Relaxed crystal structures

BaGeS3 (P21/c), relaxed in r2SCAN:
{"group": "P2_1/c", "cell": {"a": 9.713, "b": 7.58, "c": 17.248, "beta": 119.25}, "sites": [["Ba", "4e", 0.2358, 0.0594, 0.1187], ["Ba", "4e", 0.2315, 0.5973, 0.3222], ["Ge", "4e", 0.1587, 0.0759, 0.409], ["Ge", "4e", 0.4717, 0.6439, 0.1205], ["S", "4e", -0.0019, 0.6456, 0.859], ["S", "4e", 0.0502, 0.1635, 0.8906], ["S", "4e", 0.2736, 0.0456, 0.32], ["S", "4e", 0.3448, 0.1043, 0.5507], ["S", "4e", 0.4309, 0.6263, 0.5398], ["S", "4e", 0.4394, 0.7113, 0.2334]]}

BaSiO3 (P212121), relaxed in r2SCAN:
{"group": "P2_12_12_1", "cell": {"a": 4.589, "b": 5.619, "c": 12.474}, "sites": [["Ba", "4a", 0.271, 0.1867, 0.8574], ["Si", "4a", 0.676, 0.3004, 0.4266], ["O", "4a", 0.823, 0.2206, 0.5434], ["O", "4a", 0.7437, 0.1141, 0.3329], ["O", "4a", 0.7409, 0.5761, 0.404]]}

BaSiO3 (Pnma), relaxed in r2SCAN:
{"group": "Pnma", "cell": {"a": 4.6, "b": 5.696, "c": 12.275}, "sites": [["Ba", "4c", 0.2674, 0.25, 0.0924], ["Si", "4c", 0.6749, 0.25, 0.6727], ["O", "4c", 0.8232, 0.25, 0.7957], ["O", "8d", 0.7416, 0.0156, 0.6051]]}

NaPO3 (P21/c), relaxed in r2SCAN:
{"group": "P2_1/c", "cell": {"a": 6.962, "b": 5.994, "c": 12.753, "beta": 115}, "sites": [["Na", "4e", 0.2041, 0.0888, 0.1186], ["Na", "4e", 0.2664, 0.5895, 0.3542], ["P", "4e", 0.1558, 0.0812, 0.4114], ["P", "4e", 0.4534, 0.6434, 0.1252], ["O", "4e", 0.0187, 0.6192, 0.8728], ["O", "4e", 0.0659, 0.1899, 0.9005], ["O", "4e", 0.3041, 0.0666, 0.3417], ["O", "4e", 0.327, 0.0647, 0.545], ["O", "4e", 0.406, 0.6503, 0.554], ["O", "4e", 0.4319, 0.6381, 0.2354]]}
